Relaxed structures from a DFT study of the Σ5 (310)[001] symmetric tilt grain boundary in rock-salt MgO

They can include metastable forms and reference structures, such as a clean host or a free molecule. Learned potentials proposed many of the starting structures, and made any amorphous part.

One form of the boundary (49 Mg and 49 O atoms), relaxed in r2SCAN:
98
Lattice="4.2038 0 0 0 6.6467 0 -2.1019 -1.9943 35.1555" pbc="T T T"
O 0 3.323 0
Mg 2.102 3.323 0
Mg 0 1.328 0.665
O 2.102 1.327 0.666
O 0 5.983 1.332
Mg 2.102 5.981 1.331
Mg 0 3.992 1.994
O 2.102 3.992 1.992
Mg 2.102 1.994 2.649
O 0 1.993 2.65
Mg 0 -0.008 3.34
O 2.102 -0.007 3.338
O 0 4.66 4.002
Mg 2.102 4.659 3.993
Mg 0 2.669 4.628
O 2.102 2.665 4.619
O 0 0.665 5.305
Mg 2.102 0.669 5.309
Mg 0 5.296 6.108
O 2.102 5.304 6.093
O 0 3.314 6.61
Mg 2.102 3.293 6.568
Mg 0 1.42 7.254
O 2.102 1.436 7.294
Mg 2.102 -0.433 7.977
O 0 6.173 7.967
O 2.102 -0.473 9.944
Mg 0 -0.434 9.934
O 0 1.436 10.617
Mg 2.102 1.42 10.658
Mg 0 3.293 11.343
O 2.102 3.314 11.3
O 0 5.304 11.818
Mg 2.102 5.296 11.803
Mg 0 0.669 12.602
O 2.102 0.665 12.606
O 0 2.665 13.292
Mg 2.102 2.669 13.282
Mg 0 4.659 13.918
O 2.102 4.66 13.908
O 0 -0.007 14.573
Mg 2.102 -0.008 14.571
Mg 0 1.994 15.262
O 2.102 1.993 15.26
O 0 3.992 15.919
Mg 2.102 3.992 15.916
Mg 0 -0.666 16.58
O 2.102 -0.665 16.577
O 0 1.327 17.244
Mg 2.102 1.327 17.244
Mg 0 3.326 17.912
O 2.102 3.326 17.912
O 0 5.317 18.578
Mg 2.102 5.319 18.576
Mg 0 0.66 19.24
O 2.102 0.66 19.237
O 0 2.659 19.895
Mg 2.102 2.658 19.894
Mg 0 4.66 20.585
O 2.102 4.66 20.583
O 0 -0.008 21.247
Mg 2.102 -0.007 21.238
Mg 0 1.983 21.873
O 2.102 1.987 21.864
O 0 3.987 22.55
Mg 2.102 3.983 22.553
O 2.102 -0.652 23.338
Mg 0 -0.644 23.353
Mg 2.102 1.359 23.812
O 0 1.338 23.855
Mg 0 3.233 24.498
O 2.102 3.216 24.539
O 0 5.126 25.212
Mg 2.102 5.086 25.221
O 2.102 -1.521 27.189
Mg 0 5.086 27.178
O 0 3.216 27.862
Mg 2.102 3.233 27.902
O 2.102 1.338 28.545
Mg 0 1.359 28.588
Mg 2.102 -0.644 29.047
O 0 -0.652 29.063
Mg 0 3.984 29.847
O 2.102 3.987 29.851
O 0 1.987 30.537
Mg 2.102 1.984 30.527
Mg 0 -0.007 31.163
O 2.102 -0.008 31.154
O 0 4.66 31.818
Mg 2.102 4.661 31.816
Mg 0 2.659 32.506
O 2.102 2.66 32.505
O 0 0.66 33.164
Mg 2.102 0.661 33.161
Mg 0 -1.329 33.824
O 2.102 -1.33 33.823
O 0 3.326 34.49
Mg 2.102 3.325 34.49

One form of the boundary (92 Mg and 92 O atoms), relaxed in r2SCAN:
184
Lattice="4.2038 0 0 0 13.2935 0 -2.1019 -3.7351 32.7721" pbc="T T T"
Mg 1.051 2.336 0.316
O 3.153 2.338 0.315
Mg 1.051 8.962 0.352
O 3.153 8.965 0.353
O 1.051 0.338 0.987
Mg 3.153 0.337 0.986
O 1.051 6.979 1.006
Mg 3.153 6.979 1.008
Mg 1.051 4.99 1.651
O 3.153 4.989 1.653
Mg 1.051 11.629 1.664
O 3.153 11.625 1.662
O 1.051 3.001 2.307
Mg 3.153 3.001 2.306
O 1.051 9.618 2.362
Mg 3.153 9.614 2.362
Mg 1.051 1.01 2.975
O 3.153 1.01 2.972
Mg 1.051 7.641 3.029
O 3.153 7.643 3.036
O 1.051 5.651 3.641
Mg 3.153 5.661 3.648
O 1.051 12.314 3.624
Mg 3.153 12.311 3.617
Mg 1.051 3.646 4.318
O 3.153 3.65 4.308
Mg 1.051 10.304 4.321
O 3.153 10.292 4.313
O 1.051 1.691 4.969
Mg 3.153 1.692 4.955
O 1.051 8.278 5.184
Mg 3.153 8.266 5.2
Mg 1.051 -0.295 5.634
O 3.153 -0.3 5.615
Mg 1.051 6.244 5.611
O 3.153 6.27 5.652
Mg 3.153 11.029 6.189
O 1.051 11.058 6.216
O 1.051 4.345 6.297
Mg 3.153 4.353 6.252
Mg 1.051 2.412 7.144
O 3.153 2.414 7.12
O 3.153 9.225 7.1
Mg 1.051 9.291 7.097
O 1.051 0.379 7.535
Mg 3.153 0.363 7.502
Mg 1.051 12.107 8.868
O 3.153 12.078 8.861
Mg 3.153 9.949 8.977
O 1.051 9.962 8.998
O 1.051 3.047 9.076
Mg 3.153 3.074 9.079
O 3.153 4.952 9.725
Mg 1.051 4.93 9.768
O 1.051 6.881 10.378
Mg 3.153 6.856 10.418
O 1.051 0.099 10.459
Mg 3.153 0.092 10.484
Mg 1.051 8.944 10.811
O 3.153 8.926 10.829
Mg 1.051 2.106 10.91
O 3.153 2.119 10.93
O 1.051 4.175 11.723
Mg 3.153 4.176 11.719
O 1.051 10.719 11.848
Mg 3.153 10.703 11.888
Mg 1.051 -0.598 12.355
O 3.153 -0.59 12.377
Mg 1.051 6.185 12.389
O 3.153 6.178 12.391
O 1.051 1.467 13.015
Mg 3.153 1.469 13.023
O 1.051 8.108 13.088
Mg 3.153 8.101 13.108
Mg 1.051 3.463 13.681
O 3.153 3.465 13.682
Mg 1.051 10.064 13.761
O 3.153 10.062 13.78
O 1.051 -1.203 14.401
Mg 3.153 -1.203 14.408
O 1.051 5.454 14.392
Mg 3.153 5.455 14.395
Mg 1.051 0.798 15.014
O 3.153 0.798 15.017
Mg 1.051 7.433 15.083
O 3.153 7.432 15.088
O 1.051 2.793 15.69
Mg 3.153 2.794 15.692
O 1.051 9.421 15.755
Mg 3.153 9.419 15.759
O -1.051 -1.868 16.386
Mg 1.051 -1.868 16.386
O -1.051 4.779 16.386
Mg 1.051 4.779 16.386
Mg -1.051 0.14 17.014
O 1.051 0.138 17.017
Mg -1.051 6.765 17.08
O 1.051 6.765 17.082
O -1.051 2.126 17.684
Mg 1.051 2.125 17.689
O -1.051 8.76 17.756
Mg 1.051 8.761 17.758
Mg -1.051 4.104 18.377
O 1.051 4.105 18.38
Mg -1.051 10.762 18.364
O 1.051 10.762 18.371
O -1.051 -0.504 18.992
Mg 1.051 -0.505 19.011
O -1.051 6.094 19.09
Mg 1.051 6.095 19.092
Mg -1.051 1.457 19.664
O 1.051 1.451 19.684
Mg -1.051 8.089 19.749
O 1.051 8.092 19.757
O -1.051 3.381 20.381
Mg 1.051 3.373 20.384
O -1.051 10.148 20.395
Mg 1.051 10.156 20.417
O 1.051 -1.16 20.924
Mg -1.051 -1.145 20.884
O 1.051 5.384 21.05
Mg -1.051 5.382 21.053
O -1.051 7.439 21.842
O -1.051 0.632 21.944
Mg 1.051 7.452 21.862
Mg 1.051 0.614 21.961
Mg -1.051 9.466 22.288
O 1.051 9.46 22.313
Mg -1.051 2.703 22.354
O 1.051 2.677 22.395
O -1.051 4.607 23.047
Mg 1.051 4.628 23.004
Mg -1.051 6.485 23.693
O 1.051 6.512 23.696
Mg -1.051 -0.391 23.795
O 1.051 -0.404 23.774
O -1.051 -2.52 23.911
Mg 1.051 -2.549 23.904
O 1.051 9.179 25.237
Mg -1.051 9.195 25.27
Mg 1.051 7.146 25.628
O -1.051 0.334 25.672
Mg 1.051 0.267 25.675
O -1.051 7.145 25.652
Mg -1.051 5.205 26.52
O 1.051 5.213 26.475
Mg -1.051 -1.47 26.583
O 1.051 -1.5 26.556
O -1.051 3.288 27.12
Mg 1.051 9.853 27.138
Mg 1.051 3.314 27.161
O -1.051 9.858 27.157
Mg -1.051 1.292 27.572
O 1.051 1.281 27.588
Mg -1.051 7.867 27.817
O 1.051 7.867 27.803
O -1.051 -0.734 28.459
Mg 1.051 -0.746 28.451
O -1.051 5.908 28.464
Mg 1.051 5.913 28.454
O 1.051 -2.755 29.148
Mg -1.051 3.898 29.124
O 1.051 3.908 29.131
Mg -1.051 -2.752 29.155
O -1.051 1.916 29.736
Mg 1.051 1.918 29.743
O -1.051 8.549 29.8
Mg 1.051 8.549 29.797
Mg -1.051 -0.056 30.41
O 1.051 -0.059 30.411
Mg -1.051 6.558 30.467
O 1.051 6.557 30.465
O -1.051 -2.066 31.111
Mg 1.051 -2.071 31.108
O -1.051 4.569 31.119
Mg 1.051 4.568 31.121
Mg -1.051 2.579 31.764
O 1.051 2.579 31.766
Mg -1.051 9.221 31.786
O 1.051 9.22 31.785
O -1.051 0.594 32.419
Mg 1.051 0.596 32.42
O -1.051 7.221 32.457
Mg 1.051 7.222 32.456

One form of the boundary (47 Mg and 47 O atoms), relaxed in r2SCAN:
94
Lattice="4.2038 0 0 0 6.6467 0 -2.1019 0.6287 33.0403" pbc="T T T"
O 0 3.323 0
Mg 2.102 3.323 0
Mg 0 1.329 0.664
O 2.102 1.33 0.665
O 0 5.982 1.329
Mg 2.102 5.984 1.332
Mg 0 3.987 1.986
O 2.102 3.988 1.991
O 0 1.993 2.665
Mg 2.102 1.993 2.673
Mg 0 6.655 3.312
O 2.102 6.653 3.322
O 0 4.643 3.977
Mg 2.102 4.643 3.994
Mg 0 2.665 4.641
O 2.102 2.668 4.66
O 0 0.678 5.365
Mg 2.102 0.678 5.386
Mg 0 5.315 5.878
O 2.102 5.33 5.919
O 0 3.486 6.891
Mg 2.102 3.497 6.911
Mg 0 1.42 7.254
O 2.102 1.435 7.282
O 0 6.602 8.75
Mg 0 4.486 8.756
O 2.102 4.484 8.756
Mg 2.102 6.628 8.751
O 2.102 1.423 10.231
Mg 0 1.409 10.26
O 0 3.476 10.616
Mg 2.102 3.487 10.596
Mg 0 5.299 11.64
O 2.102 5.314 11.598
O 0 0.662 12.148
Mg 2.102 0.662 12.128
Mg 0 2.647 12.879
O 2.102 2.65 12.858
O 0 4.625 13.539
Mg 2.102 4.625 13.522
Mg 0 6.637 14.206
O 2.102 6.636 14.194
Mg 2.102 1.974 14.843
O 0 1.974 14.852
Mg 0 3.969 15.533
O 2.102 3.971 15.526
O 0 5.963 16.188
Mg 2.102 5.965 16.183
Mg 0 1.31 16.857
O 2.102 1.312 16.852
O 0 3.305 17.514
Mg 2.102 3.306 17.508
Mg 0 5.301 18.197
O 2.102 5.301 18.189
O 0 0.64 18.846
Mg 2.102 0.638 18.834
Mg 0 2.65 19.518
O 2.102 2.651 19.501
O 0 4.625 20.183
Mg 2.102 4.629 20.162
Mg 0 6.613 20.912
O 2.102 6.613 20.892
O 0 1.962 21.443
Mg 2.102 1.977 21.4
Mg 0 3.788 22.444
O 2.102 3.799 22.425
O 0 5.853 22.809
Mg 2.102 5.867 22.781
Mg 0 0.648 24.289
O 2.102 0.674 24.29
O 0 2.792 24.284
Mg 2.102 2.79 24.284
O 0 5.84 25.758
Mg 2.102 5.855 25.786
Mg 0 3.778 26.129
O 2.102 3.789 26.149
O 0 1.945 27.121
Mg 2.102 1.96 27.162
Mg 0 6.598 27.655
O 2.102 6.597 27.675
O 0 4.608 28.38
Mg 2.102 4.61 28.4
Mg 0 2.632 29.046
O 2.102 2.633 29.063
O 0 0.622 29.718
Mg 2.102 0.621 29.728
Mg 0 5.283 30.368
O 2.102 5.283 30.375
O 0 3.288 31.05
Mg 2.102 3.289 31.054
Mg 0 1.292 31.708
O 2.102 1.293 31.711
O 0 5.945 32.375
Mg 2.102 5.946 32.376

One form of the boundary (47 Mg and 47 O atoms), relaxed in r2SCAN:
94
Lattice="4.2038 0 0 0 6.6467 0 -2.1019 -0.6902 33.0414" pbc="T T T"
O 0 3.323 0
Mg 2.102 3.323 0
Mg 0 1.328 0.665
O 2.102 1.328 0.665
O 0 5.983 1.33
Mg 2.102 5.982 1.329
Mg 0 3.989 1.997
O 2.102 3.988 1.994
O 0 1.993 2.655
Mg 2.102 1.992 2.651
Mg 0 -0.001 3.338
O 2.102 -0.002 3.331
O 0 4.659 3.987
Mg 2.102 4.661 3.977
O 2.102 2.649 4.643
Mg 0 2.649 4.659
O 0 0.673 5.325
Mg 2.102 0.671 5.305
O 2.102 5.331 6.031
Mg 0 5.331 6.051
Mg 2.102 3.321 6.543
O 0 3.336 6.585
Mg 0 1.504 7.578
O 2.102 1.494 7.558
O 0 6.089 7.948
Mg 2.102 6.074 7.919
O 0 2.493 9.422
Mg 2.102 2.494 9.422
Mg 0 4.637 9.418
O 2.102 4.611 9.418
O 0 6.08 10.897
Mg 2.102 6.066 10.925
Mg 0 1.497 11.263
O 2.102 1.486 11.282
O 0 3.325 12.264
Mg 2.102 3.31 12.305
Mg 0 5.32 12.793
O 2.102 5.32 12.814
O 0 0.661 13.523
Mg 2.102 0.658 13.544
Mg 0 2.636 14.187
O 2.102 2.636 14.205
O 0 4.648 14.86
Mg 2.102 4.649 14.871
Mg 0 -0.014 15.508
O 2.102 -0.015 15.517
O 0 1.981 16.192
Mg 2.102 1.978 16.2
Mg 0 3.978 16.841
O 2.102 3.976 16.849
O 0 5.972 17.524
Mg 2.102 5.971 17.533
Mg 0 1.307 18.17
O 2.102 1.309 18.182
O 0 3.321 18.837
Mg 2.102 3.321 18.855
Mg 0 5.299 19.497
O 2.102 5.296 19.518
O 0 0.637 20.227
Mg 2.102 0.637 20.248
Mg 0 2.647 20.736
O 2.102 2.632 20.778
O 0 4.47 21.759
Mg 2.102 4.459 21.779
Mg 0 -0.109 22.116
O 2.102 -0.124 22.144
O 0 1.346 23.623
Mg 2.102 1.32 23.624
Mg 0 3.462 23.619
O 2.102 3.464 23.619
Mg 0 -0.118 25.122
O 2.102 -0.132 25.093
O 0 4.463 25.483
Mg 2.102 4.452 25.463
Mg 0 2.635 26.498
O 2.102 2.62 26.457
O 0 0.626 27.01
Mg 2.102 0.626 26.99
Mg 0 5.286 27.736
O 2.102 5.283 27.717
O 0 3.308 28.399
Mg 2.102 3.308 28.382
Mg 0 1.296 29.064
O 2.102 1.297 29.054
O 0 5.958 29.711
Mg 2.102 5.958 29.704
Mg 0 3.964 30.391
O 2.102 3.963 30.386
O 0 1.968 31.047
Mg 2.102 1.967 31.044
Mg 0 -0.026 31.713
O 2.102 -0.026 31.711
O 0 4.628 32.377
Mg 2.102 4.628 32.376

One form of the boundary (182 Mg and 182 O atoms), relaxed in r2SCAN:
364
Lattice="8.4075 0 0 0 13.2935 0 -4.1949 5.0287 32.2068" pbc="T T T"
Mg 3.149 2.324 0.342
Mg 7.361 2.324 0.35
O 1.05 8.974 0.307
Mg 3.151 8.97 0.304
O 5.256 8.973 0.312
Mg 7.358 8.972 0.304
O 1.047 2.326 0.352
O 5.259 2.327 0.351
Mg 1.047 0.335 1.017
O 3.15 0.329 1.005
Mg 5.258 0.33 1.015
O 7.36 0.335 1.014
Mg 1.049 6.981 0.998
O 3.151 6.976 0.996
Mg 5.257 6.978 1.004
O 7.359 6.98 0.993
O 1.051 11.639 1.643
Mg 3.152 11.635 1.629
O 5.255 11.633 1.64
Mg 7.357 11.639 1.635
O 1.052 4.989 1.683
Mg 3.153 4.992 1.656
O 5.253 4.992 1.668
Mg 7.356 4.99 1.681
O 3.141 2.981 2.33
Mg 1.05 9.623 2.306
O 3.152 9.622 2.287
Mg 5.256 9.622 2.306
O 7.357 9.62 2.292
Mg 1.039 2.996 2.376
Mg 5.269 2.982 2.351
O 7.368 3 2.379
O 1.055 1.017 3.03
Mg 3.158 0.996 2.988
O 5.251 0.997 3.004
Mg 7.352 1.018 3.018
Mg 7.351 7.649 2.976
O 1.055 7.655 2.992
Mg 3.158 7.653 2.967
O 5.251 7.654 2.982
Mg 1.044 5.7 3.682
O 3.143 5.662 3.683
Mg 5.26 5.663 3.698
O 7.364 5.693 3.674
Mg 1.051 12.268 3.687
O 3.153 12.277 3.664
Mg 5.255 12.275 3.687
O 7.356 12.272 3.666
Mg 3.19 3.644 4.226
O 1.052 10.29 4.232
Mg 3.154 10.279 4.192
O 5.253 10.291 4.235
Mg 7.355 10.276 4.198
O 5.225 3.659 4.271
O 1.098 3.717 4.389
Mg 7.301 3.719 4.39
O 7.351 1.694 5.143
Mg 1.06 1.686 5.162
O 3.159 1.74 5.152
Mg 5.246 1.743 5.174
O 3.149 8.431 5.159
Mg 5.258 8.437 5.183
O 7.359 8.439 5.175
Mg 1.048 8.454 5.189
Mg 3.167 6.383 5.561
O 5.242 6.394 5.583
Mg 7.345 6.387 5.628
O 1.06 12.973 5.58
Mg 3.162 12.973 5.556
O 5.247 12.99 5.587
Mg 7.348 12.963 5.551
O 1.054 6.414 5.664
Mg 1.018 4.495 6.376
O 7.38 4.51 6.411
Mg 5.374 4.834 6.943
O 1.073 2.572 7.016
Mg 7.34 2.594 7.005
O 3.048 4.815 6.96
O 1.061 9.397 7.041
Mg 3.166 9.359 7.033
O 5.247 9.359 7.044
Mg 1.056 11.519 7.014
O 3.158 11.48 7.023
Mg 5.253 11.505 7.024
O 7.354 11.491 7.012
Mg 3.171 2.667 7.053
O 5.234 2.673 7.052
Mg 7.349 9.378 7.058
O 5.228 6.225 8.424
Mg 3.339 6.201 8.463
Mg -1.049 12.921 8.537
O 1.053 12.933 8.513
Mg 3.156 12.918 8.543
O 5.258 12.933 8.514
O 3.058 8.233 8.825
Mg 5.364 8.254 8.819
O -1.048 1.689 8.89
Mg 1.053 1.692 8.874
O 3.154 1.684 8.916
Mg 5.258 1.698 8.892
O -0.998 8.509 8.918
Mg 1.008 8.585 8.905
Mg -1.041 3.549 9.899
O 1.052 3.544 9.854
Mg 3.156 3.516 9.902
O 5.258 3.527 9.865
Mg -1.089 10.218 9.925
Mg 3.186 10.181 9.912
O 5.223 10.176 9.857
O 1.101 10.255 9.899
O 3.063 5.524 10.312
Mg 5.384 5.525 10.281
O -1.054 12.189 10.425
Mg 1.062 12.2 10.412
O 3.164 12.19 10.431
Mg 5.25 12.182 10.406
O -0.998 5.47 10.513
Mg 1.002 5.444 10.552
Mg -1.037 7.481 10.939
O 1.053 7.49 10.963
O 5.259 7.497 11.042
Mg 3.153 7.49 11.059
Mg -1.053 14.167 11.147
O 1.055 14.168 11.125
Mg 3.162 14.167 11.143
O 5.258 14.168 11.126
O -1.042 2.83 11.808
Mg 1.05 2.825 11.796
O 3.152 2.85 11.801
Mg 5.264 2.852 11.784
O -1.042 9.491 11.789
Mg 1.051 9.5 11.779
O 3.152 9.467 11.783
Mg 5.262 9.468 11.765
O 1.075 4.844 12.484
Mg 3.176 4.848 12.471
Mg -1.067 4.858 12.473
O 5.244 4.85 12.45
Mg -1.048 11.501 12.477
O 1.056 11.505 12.467
Mg 3.158 11.501 12.468
O 5.258 11.495 12.455
O -1.037 6.842 13.097
Mg 1.042 6.84 13.102
O 3.147 6.833 13.065
Mg 5.273 6.833 13.056
O -1.048 13.481 13.118
Mg 1.055 13.482 13.114
O 3.158 13.486 13.116
Mg 5.259 13.485 13.108
Mg -1.049 2.182 13.792
O 1.057 2.182 13.79
Mg 3.159 2.183 13.794
O 5.258 2.185 13.787
Mg -1.05 8.815 13.759
O 1.058 8.821 13.758
Mg 3.161 8.819 13.767
O 5.256 8.821 13.762
O -1.048 4.18 14.445
Mg 1.057 4.179 14.449
O 3.159 4.179 14.448
Mg 5.258 4.182 14.442
O -1.046 10.818 14.446
Mg 1.054 10.824 14.443
O 3.157 10.818 14.44
Mg 5.26 10.819 14.437
Mg -1.049 6.178 15.103
O 1.058 6.177 15.105
Mg 3.16 6.174 15.101
O 5.257 6.177 15.097
Mg -1.047 12.814 15.116
O 1.055 12.816 15.114
Mg 3.158 12.814 15.113
O 5.259 12.814 15.111
O -1.045 8.168 15.77
Mg 1.053 8.165 15.77
O 3.156 8.165 15.765
Mg 5.261 8.164 15.763
O -1.047 14.809 15.773
Mg 1.054 14.808 15.771
O 3.158 14.809 15.773
Mg 5.26 14.808 15.771
Mg -1.047 3.514 16.436
O 1.055 3.513 16.434
Mg 3.158 3.515 16.436
O 5.26 3.513 16.434
Mg -1.049 10.159 16.444
O 1.057 10.157 16.442
Mg 3.159 10.157 16.437
O 5.257 10.155 16.437
O -1.046 5.508 17.096
Mg 1.055 5.508 17.094
O 3.157 5.507 17.093
Mg 5.26 5.508 17.091
O -1.044 12.146 17.11
Mg 1.053 12.148 17.106
O 3.155 12.145 17.101
Mg 5.262 12.144 17.104
Mg -1.047 7.503 17.77
O 1.056 7.505 17.767
Mg 3.158 7.498 17.764
O 5.259 7.504 17.761
Mg -1.046 14.14 17.765
O 1.053 14.143 17.759
Mg 3.156 14.143 17.758
O 5.261 14.143 17.761
O -1.044 9.501 18.444
Mg 1.052 9.503 18.439
O 3.154 9.502 18.449
Mg 5.263 9.507 18.448
O -1.045 16.137 18.419
Mg 1.054 16.139 18.413
O 3.156 16.14 18.417
Mg 5.261 16.14 18.414
Mg -1.046 4.837 19.098
O 1.055 4.836 19.091
Mg 3.158 4.84 19.093
O 5.26 4.841 19.089
O 1.066 11.489 19.141
Mg 3.17 11.483 19.105
O 5.25 11.48 19.11
Mg -1.06 11.489 19.151
Mg 1.055 6.822 19.739
O 3.157 6.818 19.74
Mg 5.261 6.822 19.73
Mg 1.036 13.474 19.736
O 3.137 13.478 19.722
Mg 5.279 13.464 19.734
O -1.045 6.827 19.752
O -1.031 13.472 19.756
Mg 3.162 8.822 20.427
O 5.254 8.831 20.418
Mg -1.05 8.854 20.442
O 1.06 8.855 20.424
Mg -1.051 15.47 20.423
O 1.06 15.472 20.405
Mg 3.162 15.497 20.411
O 5.255 15.493 20.399
O -1.046 4.154 21.081
Mg 1.051 4.155 21.064
O 3.158 4.154 21.082
Mg 5.265 4.155 21.06
Mg 1.059 10.833 21.147
O -1.046 10.826 21.164
O 3.159 10.832 21.244
Mg 5.25 10.841 21.268
Mg 3.211 12.878 21.654
O 5.211 12.852 21.694
Mg -1.037 6.14 21.8
O 1.048 6.133 21.776
Mg 3.15 6.122 21.795
O 5.267 6.134 21.782
Mg -1.172 12.797 21.926
O 1.149 12.798 21.895
O -1.011 8.146 22.35
Mg 1.027 8.142 22.294
O 3.111 8.067 22.308
Mg 5.302 8.104 22.282
O -1.046 14.795 22.341
Mg 1.057 14.806 22.305
Mg 5.253 14.774 22.307
O 3.16 14.778 22.353
Mg 3.204 9.738 23.302
O 5.211 9.813 23.289
Mg -1.045 16.624 23.314
O 1.058 16.638 23.291
Mg 3.16 16.63 23.333
O 5.261 16.633 23.317
Mg -1.151 10.069 23.388
O 1.155 10.089 23.382
O -1.045 5.389 23.693
Mg 1.057 5.405 23.664
O 3.16 5.39 23.694
Mg 5.261 5.402 23.669
Mg 0.873 12.121 23.743
O -1.015 12.097 23.783
Mg -3.137 8.944 25.149
O -3.142 6.831 25.195
Mg -1.041 6.817 25.182
O 1.055 6.843 25.183
Mg 3.157 6.803 25.192
O 3.152 8.925 25.166
O -1.034 8.963 25.162
Mg 1.047 8.963 25.174
O 1.165 13.507 25.247
O -1.021 15.649 25.155
Mg -3.127 15.728 25.202
Mg 1.042 15.655 25.153
O 3.14 15.751 25.19
Mg -1.161 13.488 25.264
O -3.167 13.812 25.796
Mg 3.194 13.828 25.83
O 3.158 11.908 26.542
O -1.035 5.332 26.62
O 3.153 5.349 26.626
Mg -3.132 11.935 26.578
O -1.029 11.928 26.624
Mg 1.045 11.939 26.645
Mg 1.051 5.349 26.651
Mg -3.135 5.36 26.656
O -3.146 9.883 27.032
Mg -1.045 9.885 27.024
O 1.063 9.891 27.048
Mg 3.165 9.868 27.017
Mg -1.033 16.579 27.033
Mg 3.153 16.636 27.045
O -3.139 16.628 27.064
O 1.054 16.583 27.054
Mg -3.088 14.603 27.817
O 3.115 14.605 27.818
O -1.012 14.664 27.936
Mg -3.143 8.046 28.009
O -1.04 8.031 27.971
Mg 1.059 8.043 28.015
O 3.16 8.032 27.974
Mg 1.022 14.678 27.981
O -3.144 6.05 28.541
Mg -1.042 6.048 28.52
O 1.059 6.045 28.543
Mg 3.162 6.055 28.52
O -3.152 12.629 28.533
Mg 3.169 12.622 28.525
Mg -1.047 12.659 28.509
O 1.069 12.66 28.524
Mg -3.139 10.674 29.23
O -1.038 10.668 29.225
Mg 1.055 10.669 29.24
O 3.158 10.668 29.215
Mg -3.139 17.304 29.188
O -1.039 17.325 29.203
Mg 1.055 17.326 29.219
O 3.158 17.306 29.177
O -3.156 15.322 29.828
Mg 3.174 15.326 29.831
O -3.145 8.702 29.915
Mg -1.043 8.7 29.9
O 1.061 8.7 29.919
Mg 3.163 8.699 29.901
Mg -1.056 15.34 29.856
O 1.072 15.341 29.877
Mg -3.143 13.332 30.526
O -1.04 13.331 30.539
O 3.16 13.333 30.523
Mg -3.145 6.683 30.572
O -1.042 6.689 30.567
Mg 1.061 6.687 30.578
O 3.162 6.684 30.564
Mg 1.06 13.33 30.551
O -3.146 11.342 31.214
Mg -1.044 11.344 31.203
O 1.062 11.346 31.21
Mg 3.164 11.341 31.208
O -3.147 17.987 31.193
Mg -1.046 17.992 31.192
O 1.063 17.993 31.201
Mg 3.165 17.987 31.19
O -1.043 9.349 31.895
O 3.163 9.348 31.9
Mg -3.146 9.351 31.903
Mg 1.061 9.352 31.902
Mg -3.148 15.998 31.857
O -1.046 15.995 31.855
Mg 1.064 15.998 31.864
O 3.166 15.996 31.855
